Relaxed structures from a DFT study of these cases:
- H2 adsorbed on amorphous Al2O3 with 7.2 OH per nm², carrying the product of O-H* + WCl5 → O-WCl4* + HCl
- the reaction WCl4* + H2 → WHCl3* + HCl on amorphous Al2O3 with 7.2 OH per nm², carrying the product of O-H* + WCl5 → O-WCl4* + HCl

They can include metastable forms and reference structures, such as a clean host or a free molecule. Learned potentials proposed many of the starting structures, and made any amorphous part.

A slab (Al36Cl4H15O61W, net moment 1 μB), relaxed in r2SCAN+rVV10 with the first 52 atoms held:
117
Lattice="10.3634 0 0 -0.0736 10.699 0 0 0 30" pbc="T T F"
H 0.559 4.656 6
H 9.607 0.713 6.198
H 5.632 10.403 6.731
O 0.467 5.129 6.828
O 9.748 10.666 6.761
H 9.216 6.821 7.071
O 5.081 10.394 7.52
H 5.85 3.325 7.611
H 1.074 0.032 7.696
O 8.667 6.339 7.703
O 9.895 2.857 7.856
O 7.309 9.059 7.923
O 7.394 1.112 8.008
O 5.21 2.731 8.013
O 2.407 3.369 8.13
Al 9.449 4.684 8.081
Al 1.776 5.05 8.104
O 2.843 6.349 8.106
Al 8.641 10.293 8.097
O 1.708 0.529 8.281
Al 1.059 2.227 8.485
Al 5.694 1.061 8.626
O 7.882 4.029 8.639
O 9.609 8.793 8.656
Al 8.473 2.212 8.85
Al 5.698 9.097 8.78
Al 8.071 7.672 8.858
O 3.776 9.044 9.201
Al 3.864 3.176 9.336
O 0.419 4.942 9.326
O 9.387 0.712 9.424
Al 3.141 7.388 9.432
O 4.031 1.361 9.509
O 6.329 7.542 9.528
Al 2.936 10.63 9.5
O 5.972 10.427 9.972
Al 6.879 4.149 10.114
O 0.801 2.328 10.245
O 5.134 4.168 10.174
Al 10.305 8.272 10.16
O 1.593 7.613 10.329
O 9.011 7.104 10.36
O 7.605 2.534 10.503
O 2.728 4.054 10.619
Al 0.226 0.58 10.739
O 4.096 6.629 10.674
Al 0.954 4.024 10.782
O 1.936 10.629 10.955
O 7.274 5.504 11.122
Al 5.875 6.843 11.183
O 9.971 9.604 11.252
Al 4.009 4.947 11.604
Al 5.885 10.111 11.638
Al 8.89 5.933 11.704
O 10.066 4.559 11.958
Al 8.008 1.816 12.094
Al 1.991 7.264 12.075
O 9.738 1.323 12.219
O 6.382 8.448 12.197
O 4.39 10.527 12.507
O 6.88 0.543 12.58
O 2.484 5.652 12.573
O 5.234 5.974 12.618
O 0.287 7.435 12.672
Al 2.55 10.419 12.682
O 4.507 3.57 12.774
Al 10.106 9.131 12.893
O 2.738 8.547 13.036
O 7.602 3.116 13.171
O 2.316 1.429 13.331
O 8.632 5.943 13.511
O 0.875 10.239 13.544
Al 0.386 1.222 13.736
Al 3.496 2.589 13.848
Al 6.001 3.339 13.79
Al 9.712 4.39 13.825
Al 7.086 8.516 13.88
Al 5.388 0.24 14.021
O 8.838 8.624 13.964
O 0.336 2.942 14.315
Al 2.288 5.357 14.32
Al 5.143 6.149 14.322
O 5.069 1.899 14.494
Al 9.977 7.068 14.483
O 0.576 5.552 14.554
H 1.264 3.258 14.661
O 2.658 3.756 14.816
O 6.498 7.155 14.8
O 6.638 9.997 14.795
O 6.049 4.726 14.916
O 3.502 6.606 14.857
Al 2.859 8.33 14.863
O 3.898 9.904 14.935
O 9.381 0.974 14.958
Al 7.65 5.643 15.091
O 1.027 8.103 15.214
O 8.652 4.148 15.314
Al 8.047 10.663 15.701
Al 9.096 2.541 15.92
O 8.864 6.75 15.936
H 0.715 8.711 15.903
H 3.952 10.219 15.856
O 7.57 1.553 16.405
H 8.596 7.589 16.371
O 3.097 8.327 16.806
O 8.542 9.388 16.758
Cl 1.478 0.194 17.127
H 6.973 1.708 17.14
O 10.008 2.632 17.358
H 9.112 9.553 17.515
H 0.112 3.43 17.6
Cl 4.591 0.137 17.985
W 2.735 9.29 18.191
Cl 0.755 8.341 18.945
H 2.065 0.37 19.78
Cl 3.833 8.353 19.981
H 2.396 10.648 20.255

A slab (Al36Cl4H15O61W, net moment 1 μB), relaxed in r2SCAN+rVV10 with the first 52 atoms held:
117
Lattice="10.3634 0 0 -0.0736 10.699 0 0 0 30" pbc="T T F"
H 0.559 4.656 6
H 9.607 0.713 6.198
H 5.632 10.403 6.731
O 0.467 5.129 6.828
O 9.748 10.666 6.761
H 9.216 6.821 7.071
O 5.081 10.394 7.52
H 5.85 3.325 7.611
H 1.074 0.032 7.696
O 8.667 6.339 7.703
O 9.895 2.857 7.856
O 7.309 9.059 7.923
O 7.394 1.112 8.008
O 5.21 2.731 8.013
O 2.407 3.369 8.13
Al 9.449 4.684 8.081
Al 1.776 5.05 8.104
O 2.843 6.349 8.106
Al 8.641 10.293 8.097
O 1.708 0.529 8.281
Al 1.059 2.227 8.485
Al 5.694 1.061 8.626
O 7.882 4.029 8.639
O 9.609 8.793 8.656
Al 8.473 2.212 8.85
Al 5.698 9.097 8.78
Al 8.071 7.672 8.858
O 3.776 9.044 9.201
Al 3.864 3.176 9.336
O 0.419 4.942 9.326
O 9.387 0.712 9.424
Al 3.141 7.388 9.432
O 4.031 1.361 9.509
O 6.329 7.542 9.528
Al 2.936 10.63 9.5
O 5.972 10.427 9.972
Al 6.879 4.149 10.114
O 0.801 2.328 10.245
O 5.134 4.168 10.174
Al 10.305 8.272 10.16
O 1.593 7.613 10.329
O 9.011 7.104 10.36
O 7.605 2.534 10.503
O 2.728 4.054 10.619
Al 0.226 0.58 10.739
O 4.096 6.629 10.674
Al 0.954 4.024 10.782
O 1.936 10.629 10.955
O 7.274 5.504 11.122
Al 5.875 6.843 11.183
O 9.971 9.604 11.252
Al 4.009 4.947 11.604
Al 5.886 10.111 11.639
Al 8.889 5.932 11.704
O 10.067 4.559 11.958
Al 8.008 1.817 12.094
Al 1.991 7.264 12.074
O 9.739 1.324 12.219
O 6.382 8.448 12.197
O 4.39 10.528 12.507
O 6.882 0.543 12.58
O 2.484 5.652 12.573
O 5.235 5.974 12.618
O 0.288 7.436 12.674
Al 2.55 10.419 12.682
O 4.507 3.571 12.774
Al 10.106 9.132 12.894
O 2.74 8.547 13.036
O 7.601 3.116 13.171
O 2.315 1.431 13.329
O 8.632 5.943 13.511
O 0.876 10.239 13.544
Al 0.386 1.222 13.735
Al 3.495 2.59 13.847
Al 6.001 3.339 13.79
Al 9.713 4.391 13.825
Al 7.086 8.517 13.88
Al 5.386 0.24 14.022
O 8.838 8.626 13.966
O 0.334 2.941 14.32
Al 2.289 5.358 14.32
Al 5.144 6.149 14.321
O 5.068 1.9 14.494
Al 9.978 7.069 14.483
O 0.577 5.553 14.554
H 1.264 3.258 14.663
O 2.656 3.755 14.816
O 6.498 7.155 14.8
O 6.636 9.997 14.796
O 6.05 4.727 14.916
O 3.502 6.605 14.855
Al 2.86 8.33 14.862
O 3.891 9.909 14.934
O 9.382 0.97 14.956
Al 7.651 5.643 15.092
O 1.029 8.103 15.215
O 8.653 4.148 15.313
Al 8.047 10.663 15.701
Al 9.102 2.54 15.917
O 8.865 6.75 15.937
H 0.719 8.709 15.907
H 3.941 10.227 15.855
O 7.573 1.554 16.405
H 8.596 7.589 16.373
O 3.106 8.324 16.801
O 8.539 9.388 16.76
H 6.979 1.71 17.142
Cl 1.456 0.169 17.169
O 10.008 2.626 17.358
H 9.107 9.557 17.517
H 0.152 3.403 17.588
Cl 4.58 0.145 17.981
W 2.747 9.271 18.197
Cl 0.79 8.285 18.96
H 2.05 0.314 19.83
Cl 3.88 8.337 19.967
H 2.437 10.622 20.278

A slab (Al36Cl4H13O61W, net moment 1 μB), relaxed in r2SCAN+rVV10 with the first 52 atoms held:
115
Lattice="10.3634 0 0 -0.0736 10.699 0 0 0 30" pbc="T T F"
H 0.559 4.656 6
H 9.607 0.713 6.198
H 5.632 10.403 6.731
O 0.467 5.129 6.828
O 9.748 10.666 6.761
H 9.216 6.821 7.071
O 5.081 10.394 7.52
H 5.85 3.325 7.611
H 1.074 0.032 7.696
O 8.667 6.339 7.703
O 9.895 2.857 7.856
O 7.309 9.059 7.923
O 7.394 1.112 8.008
O 5.21 2.731 8.013
O 2.407 3.369 8.13
Al 9.449 4.684 8.081
Al 1.776 5.05 8.104
O 2.843 6.349 8.106
Al 8.641 10.293 8.097
O 1.708 0.529 8.281
Al 1.059 2.227 8.485
Al 5.694 1.061 8.626
O 7.882 4.029 8.639
O 9.609 8.793 8.656
Al 8.473 2.212 8.85
Al 5.698 9.097 8.78
Al 8.071 7.672 8.858
O 3.776 9.044 9.201
Al 3.864 3.176 9.336
O 0.419 4.942 9.326
O 9.387 0.712 9.424
Al 3.141 7.388 9.432
O 4.031 1.361 9.509
O 6.329 7.542 9.528
Al 2.936 10.63 9.5
O 5.972 10.427 9.972
Al 6.879 4.149 10.114
O 0.801 2.328 10.245
O 5.134 4.168 10.174
Al 10.305 8.272 10.16
O 1.593 7.613 10.329
O 9.011 7.104 10.36
O 7.605 2.534 10.503
O 2.728 4.054 10.619
Al 0.226 0.58 10.739
O 4.096 6.629 10.674
Al 0.954 4.024 10.782
O 1.936 10.629 10.955
O 7.274 5.504 11.122
Al 5.875 6.843 11.183
O 9.971 9.604 11.252
Al 4.009 4.947 11.604
Al 5.888 10.116 11.641
Al 8.888 5.928 11.703
O 10.065 4.558 11.955
Al 8.014 1.821 12.092
Al 1.995 7.265 12.078
O 9.742 1.322 12.211
O 6.387 8.451 12.191
O 4.391 10.523 12.515
O 6.878 0.558 12.573
O 2.488 5.655 12.579
O 5.234 5.975 12.619
O 0.291 7.441 12.684
Al 2.552 10.418 12.676
O 4.521 3.567 12.769
Al 10.103 9.137 12.897
O 2.739 8.548 13.046
O 7.627 3.124 13.177
O 2.324 1.428 13.33
O 8.631 5.934 13.515
O 0.885 10.236 13.538
Al 0.391 1.217 13.72
Al 3.504 2.593 13.841
Al 6.016 3.336 13.788
Al 9.699 4.378 13.824
Al 7.087 8.512 13.874
Al 5.38 0.239 14.032
O 8.839 8.631 13.976
O 0.331 2.933 14.304
Al 2.289 5.361 14.329
Al 5.151 6.144 14.324
O 5.075 1.903 14.498
O 0.572 5.538 14.547
Al 9.979 7.057 14.472
H 1.258 3.254 14.65
O 2.656 3.753 14.807
O 6.508 7.149 14.79
O 6.64 9.997 14.777
O 9.389 0.943 14.925
O 6.059 4.721 14.915
O 3.51 6.608 14.866
Al 2.857 8.339 14.871
O 3.903 9.914 14.958
Al 7.657 5.634 15.111
O 1.032 8.085 15.225
O 8.668 4.135 15.342
Al 8.059 10.645 15.683
Al 9.152 2.512 15.902
O 8.877 6.749 15.937
H 4.029 10.13 15.902
H 0.766 8.458 16.076
H 8.597 7.596 16.349
O 7.62 1.537 16.412
O 8.619 9.385 16.742
O 3.072 8.393 16.783
H 7.002 1.699 17.127
O 10.189 2.47 17.254
H 0.29 3.234 17.591
H 8.473 9.476 17.686
Cl 5.131 10.271 17.936
Cl 6.05 7.182 18.117
W 3.988 8.17 18.246
Cl 3.111 6.104 18.786
Cl 3.068 9.051 20.114

A slab (Al36Cl3H14O61W, net moment 1 μB), relaxed in r2SCAN+rVV10 with the first 52 atoms held:
115
Lattice="10.3634 0 0 -0.0736 10.699 0 0 0 30" pbc="T T F"
H 0.559 4.656 6
H 9.607 0.713 6.198
H 5.632 10.403 6.731
O 0.467 5.129 6.828
O 9.748 10.666 6.761
H 9.216 6.821 7.071
O 5.081 10.394 7.52
H 5.85 3.325 7.611
H 1.074 0.032 7.696
O 8.667 6.339 7.703
O 9.895 2.857 7.856
O 7.309 9.059 7.923
O 7.394 1.112 8.008
O 5.21 2.731 8.013
O 2.407 3.369 8.13
Al 9.449 4.684 8.081
Al 1.776 5.05 8.104
O 2.843 6.349 8.106
Al 8.641 10.293 8.097
O 1.708 0.529 8.281
Al 1.059 2.227 8.485
Al 5.694 1.061 8.626
O 7.882 4.029 8.639
O 9.609 8.793 8.656
Al 8.473 2.212 8.85
Al 5.698 9.097 8.78
Al 8.071 7.672 8.858
O 3.776 9.044 9.201
Al 3.864 3.176 9.336
O 0.419 4.942 9.326
O 9.387 0.712 9.424
Al 3.141 7.388 9.432
O 4.031 1.361 9.509
O 6.329 7.542 9.528
Al 2.936 10.63 9.5
O 5.972 10.427 9.972
Al 6.879 4.149 10.114
O 0.801 2.328 10.245
O 5.134 4.168 10.174
Al 10.305 8.272 10.16
O 1.593 7.613 10.329
O 9.011 7.104 10.36
O 7.605 2.534 10.503
O 2.728 4.054 10.619
Al 0.226 0.58 10.739
O 4.096 6.629 10.674
Al 0.954 4.024 10.782
O 1.936 10.629 10.955
O 7.274 5.504 11.122
Al 5.875 6.843 11.183
O 9.971 9.604 11.252
Al 4.009 4.947 11.604
Al 5.887 10.116 11.64
Al 8.887 5.927 11.705
O 10.063 4.556 11.954
Al 8.014 1.821 12.092
Al 1.997 7.266 12.079
O 9.741 1.319 12.214
O 6.386 8.452 12.191
O 4.389 10.523 12.515
O 6.873 0.563 12.571
O 2.489 5.656 12.578
O 5.235 5.974 12.616
O 0.294 7.443 12.686
Al 2.551 10.418 12.678
O 4.522 3.568 12.769
Al 10.102 9.137 12.896
O 2.742 8.547 13.05
O 7.632 3.124 13.179
O 2.322 1.428 13.331
O 8.629 5.934 13.516
O 0.886 10.233 13.539
Al 0.389 1.212 13.725
Al 3.502 2.594 13.84
Al 6.018 3.338 13.789
Al 9.69 4.375 13.825
Al 7.087 8.516 13.875
Al 5.381 0.245 14.027
O 8.839 8.631 13.973
O 0.323 2.928 14.31
Al 2.287 5.358 14.327
Al 5.155 6.142 14.32
O 5.075 1.906 14.499
O 0.57 5.532 14.543
Al 9.98 7.054 14.467
H 1.25 3.251 14.654
O 2.651 3.75 14.805
O 6.506 7.153 14.789
O 6.637 10.003 14.773
O 9.393 0.933 14.938
O 6.062 4.721 14.914
O 3.516 6.601 14.865
Al 2.858 8.335 14.875
O 3.899 9.925 14.958
Al 7.656 5.639 15.125
O 1.037 8.076 15.227
O 8.666 4.136 15.348
Al 8.054 10.643 15.694
Al 9.155 2.511 15.905
O 8.886 6.754 15.934
H 3.995 10.14 15.901
H 0.803 8.367 16.118
H 8.604 7.603 16.343
O 7.617 1.542 16.411
O 3.083 8.383 16.778
O 8.579 9.372 16.757
H 7.019 1.713 17.141
O 10.19 2.484 17.26
H 0.266 3.262 17.598
H 8.23 9.372 17.652
Cl 5.353 10.028 18.034
Cl 6.162 6.873 18.077
W 4.135 7.992 18.116
Cl 3.125 6.057 18.832
H 3.497 8.666 19.516
